Relaxed structures from a DFT study of interstitial H in amorphous InGaZnO4

They can include metastable forms and reference structures, such as a clean host or a free molecule. Learned potentials proposed many of the starting structures, and made any amorphous part.

A periodic cell (Ga24HIn24O96Zn24, charge -1), relaxed in r2SCAN:
169
Lattice="12.9591 0 0 0 12.9591 0 0 0 12.9591" pbc="T T T"
H 12.878 3.214 0.018
O 7.546 0.45 0.132
Zn 1.143 10.205 0.21
O 10.408 0.639 0.277
O 3.331 5.801 0.295
In 5.363 6.194 0.389
Zn 11.241 9.848 0.533
In 10.225 2.66 0.645
Zn 8.716 8.311 0.787
In 11.985 6.96 0.947
O 2.75 9.705 1.14
Zn 11.945 12.841 1.074
O 7.632 6.793 1.181
O 0.533 1.01 1.257
O 9.567 4.521 1.274
O 12.612 11.007 1.275
O 6.596 2.568 1.501
O 10.427 8.37 1.54
O 3.456 0.007 1.643
In 2.467 4.387 1.632
In 4.32 11.059 1.573
O 6.062 9.587 1.653
O 8.913 11.403 1.674
Ga 7.053 0.839 1.881
O 3.945 2.965 2.031
O 0.784 7.04 2.23
O 5.597 5.377 2.266
Ga 7.311 10.816 2.313
Zn 1.619 12.676 2.254
O 6.135 12.28 2.421
O 0.576 4.018 2.5
In 2.249 8.395 2.637
O 10.913 2.536 2.657
Ga 5.589 3.573 2.675
Ga 3.663 1.382 2.88
O 11.417 6.048 2.932
Ga 7.6 6.287 2.978
O 4.117 7.692 3.031
O 8.452 0.972 3.07
In 12.886 2.074 3.084
Ga 12.524 10.927 3.219
Zn 9.819 12.503 3.166
O 11.692 12.583 3.155
In 10.136 4.358 3.329
Ga 0.289 5.636 3.308
O 1.4 11.13 3.324
O 1.952 1.302 3.579
O 2.827 5.254 3.567
Zn 10.563 7.885 3.613
O 8.085 4.617 3.663
O 4.183 10.699 3.777
Ga 4.558 6.025 3.852
In 5.476 9.018 3.89
O 11.845 9.392 3.934
O 7.365 9.987 3.92
O 5.076 1.345 4.082
O 6.294 6.973 4.137
O 8.769 7.319 4.119
O 5.338 4.13 4.471
Zn 5.051 12.351 4.462
O 1.905 8.827 4.669
Ga 2.411 10.778 4.915
In 8.01 1.049 5.034
O 0.485 5.532 5.123
O 9.371 12.07 5.109
O 12.911 1.772 5.162
Zn 7.149 4.49 5.322
O 10.809 4.091 5.379
O 3.069 12.581 5.365
Ga 1.73 1.187 5.488
Zn 8.05 10.686 5.522
In 2.379 4.763 5.611
O 11.251 7.234 5.594
Ga 7.455 7.66 5.551
O 4.011 6.269 5.738
O 6.692 12.431 5.682
In 12.85 8.92 5.755
In 4.857 2.561 5.933
O 2.752 2.73 5.902
O 0.616 10.924 5.869
O 7.054 2.633 6.03
Ga 11.796 5.5 5.978
O 5.965 8.794 6.018
Zn 11.431 2.352 6.229
In 2.983 8.055 6.375
O 9.545 1.466 6.519
O 8.625 8.946 6.451
O 7.086 6.028 6.576
O 3.357 10.128 6.569
Ga 9.906 12.565 6.804
Ga 10.195 8.016 6.896
O 1.382 0.362 7.228
O 1.089 7.925 7.181
O 11.333 9.406 7.233
Ga 0.136 11.885 7.309
O 4.736 0.993 7.409
Ga 5.32 6.005 7.365
In 3.363 12.128 7.422
O 4.811 4.187 7.526
Ga 6.309 12.794 7.46
O 11.505 12.736 7.578
Zn 8.131 2.406 7.686
O 2.068 5.119 7.705
O 12.121 5.477 7.768
O 8.669 11.719 7.914
O 4.28 7.464 8.012
In 5.338 9.414 7.983
O 12.362 2.471 8.083
O 5.308 11.455 8.095
O 9.604 6.874 8.188
Zn 8.57 9.797 8.333
Zn 8.074 5.714 8.465
O 7.111 0.987 8.623
Ga 3.318 4.205 8.664
In 0.794 6.549 8.676
Zn 1.359 1.603 8.769
O 8.391 3.848 8.85
Ga 12.171 4.053 8.899
O 0.172 10.955 8.943
Zn 11.877 9.531 9.079
Zn 11.566 0.961 9.214
O 6.223 6.082 9.155
O 7.043 9.072 9.171
O 2.964 2.523 9.27
O 2.705 12.307 9.361
In 4.875 1.549 9.518
Zn 8.488 12.941 9.563
O 9.807 1.4 9.76
O 12.267 7.729 9.825
O 9.92 9.331 9.818
O 4.168 9.452 9.814
O 0.432 4.743 10.145
O 0.257 0.677 10.153
Ga 9.364 3.134 10.229
O 10.834 4.309 10.176
O 3.827 5.17 10.214
In 10.288 7.118 10.172
In 4.006 7.424 10.151
Ga 1.061 11.981 10.188
Zn 5.876 4.655 10.413
O 1.975 7.101 10.429
Zn 7.012 7.625 10.412
O 5.038 12.904 10.719
O 5.91 2.79 10.752
O 8.451 6.408 10.768
In 3.816 11.209 10.812
O 8.166 11.83 11.114
Ga 9.018 10.164 11.181
Zn 0.5 7.767 11.431
Ga 12.032 4.9 11.607
In 2.16 5.126 11.59
O 1.777 11.03 11.569
O 5.442 7.614 11.769
Zn 6.367 12.436 11.914
O 8.804 3.211 11.98
O 10.733 6.236 12.183
O 7.937 9.066 12.184
O 6.553 4.86 12.308
O 10.273 10.933 12.287
In 2.006 1.341 12.436
Zn 6.797 2.839 12.472
O 0.343 5.965 12.502
O 5.104 10.982 12.519
O 11.989 3.306 12.569
In 8.621 5.392 12.624
Zn 6.004 9.284 12.634
O 1.827 3.442 12.778
O 12.762 8.732 12.854
Ga 9.129 12.33 12.924

A periodic cell (Ga24HIn24O96Zn24, charge -1), relaxed in HSE06:
169
Lattice="12.9591 0 0 0 12.9591 0 0 0 12.9591" pbc="T T T"
H 12.901 3.225 -0.001
O 7.526 0.452 0.136
Zn 1.152 10.203 0.204
O 10.394 0.642 0.299
O 3.342 5.788 0.283
In 5.366 6.168 0.367
Zn 11.264 9.854 0.52
In 10.257 2.663 0.633
Zn 8.727 8.301 0.78
In 12.004 6.972 0.933
Zn 11.935 12.846 1.114
O 7.652 6.78 1.18
O 2.736 9.71 1.176
O 0.517 1.02 1.294
O 9.572 4.5 1.259
O 12.627 11.007 1.277
O 6.588 2.571 1.509
O 10.448 8.367 1.519
In 2.482 4.389 1.624
In 4.305 11.056 1.583
O 6.033 9.602 1.66
O 8.872 11.41 1.676
O 3.454 12.954 1.676
Ga 7.053 0.846 1.887
O 3.942 2.962 2.025
O 0.788 7.054 2.231
O 5.584 5.388 2.252
Ga 7.275 10.829 2.319
Zn 1.614 12.693 2.283
O 6.12 12.299 2.424
O 0.602 4.035 2.496
O 10.943 2.556 2.639
Ga 5.577 3.587 2.66
In 2.251 8.395 2.658
Ga 3.667 1.386 2.884
O 11.426 6.044 2.909
Ga 7.615 6.312 2.981
O 8.435 0.972 3.094
In 12.911 2.112 3.084
O 4.108 7.707 3.071
Ga 12.52 10.912 3.216
Zn 9.784 12.476 3.181
O 11.653 12.536 3.157
In 10.15 4.357 3.309
Ga 0.293 5.646 3.296
O 1.382 11.15 3.355
O 1.966 1.321 3.591
O 2.844 5.249 3.563
Zn 10.575 7.881 3.605
O 8.121 4.657 3.666
O 4.179 10.701 3.784
Ga 4.562 6.033 3.852
In 5.464 9.027 3.91
O 11.859 9.381 3.947
O 7.333 10.005 3.924
O 5.058 1.35 4.1
O 6.296 6.978 4.129
O 8.761 7.362 4.109
O 5.347 4.131 4.457
Zn 5.045 12.355 4.466
O 1.9 8.828 4.676
Ga 2.403 10.776 4.925
In 7.999 1.042 5.048
O 12.92 1.774 5.146
O 0.495 5.523 5.106
O 9.354 12.056 5.124
Zn 7.151 4.486 5.301
O 10.83 4.09 5.355
O 3.064 12.576 5.381
Ga 1.738 1.199 5.491
Ga 7.451 7.662 5.547
Zn 8.05 10.667 5.526
In 2.388 4.773 5.603
O 11.249 7.217 5.593
O 4.004 6.281 5.74
O 6.686 12.45 5.695
In 12.852 8.923 5.766
In 4.856 2.567 5.933
O 2.76 2.748 5.898
O 0.627 10.906 5.904
O 7.048 2.633 6.026
Ga 11.813 5.492 5.966
O 5.971 8.795 6.024
Zn 11.437 2.349 6.216
In 2.982 8.057 6.379
O 9.536 1.455 6.51
O 8.63 8.928 6.461
O 7.084 6.029 6.564
O 3.351 10.117 6.569
Ga 9.901 12.561 6.805
Ga 10.197 7.993 6.894
O 1.383 0.368 7.224
O 1.093 7.907 7.17
O 11.335 9.375 7.235
Ga 0.139 11.895 7.316
O 4.726 1.009 7.427
Ga 5.326 6.009 7.365
In 3.359 12.116 7.419
O 4.804 4.2 7.517
O 11.51 12.749 7.546
Ga 6.28 12.812 7.461
Zn 8.121 2.395 7.687
O 2.07 5.122 7.696
O 12.131 5.471 7.754
O 8.707 11.698 7.932
O 4.292 7.466 8.015
In 5.346 9.41 7.989
O 12.359 2.483 8.08
O 5.298 11.445 8.055
O 9.606 6.875 8.206
Zn 8.58 9.779 8.344
Zn 8.084 5.696 8.443
O 7.118 0.97 8.617
Ga 3.316 4.212 8.654
In 0.793 6.544 8.665
Zn 1.357 1.603 8.77
O 8.415 3.837 8.844
Ga 12.173 4.061 8.896
O 0.146 10.969 8.95
O 6.243 6.065 9.147
Zn 11.868 9.528 9.077
Zn 11.568 0.96 9.193
O 7.039 9.066 9.17
O 2.964 2.533 9.263
O 2.701 12.28 9.347
In 4.845 1.542 9.536
Zn 8.495 12.929 9.559
O 9.813 1.391 9.765
O 12.258 7.718 9.813
O 9.914 9.329 9.849
O 4.18 9.45 9.818
O 0.256 0.667 10.136
O 0.432 4.755 10.138
In 3.993 7.432 10.146
Ga 9.379 3.123 10.225
O 10.846 4.294 10.176
O 3.82 5.178 10.206
In 10.282 7.13 10.182
Ga 1.06 11.98 10.185
Zn 5.863 4.646 10.412
O 1.976 7.099 10.41
Zn 7.004 7.609 10.404
O 5.041 12.877 10.69
O 5.887 2.778 10.753
O 8.463 6.432 10.808
In 3.808 11.201 10.807
O 8.165 11.834 11.127
Ga 9.009 10.17 11.202
Zn 0.487 7.752 11.41
Ga 12.04 4.906 11.6
In 2.162 5.131 11.588
O 1.782 11.023 11.555
O 5.427 7.603 11.768
Zn 6.354 12.418 11.916
O 8.817 3.207 11.971
O 10.751 6.236 12.175
O 7.925 9.086 12.205
O 6.564 4.851 12.301
O 10.257 10.94 12.307
In 2.018 1.351 12.435
Zn 6.812 2.829 12.464
O 0.351 5.973 12.493
O 5.076 10.978 12.522
O 12.008 3.319 12.567
In 8.628 5.378 12.625
Zn 5.99 9.281 12.643
O 1.829 3.459 12.774
O 12.774 8.732 12.837
Ga 9.115 12.34 12.936
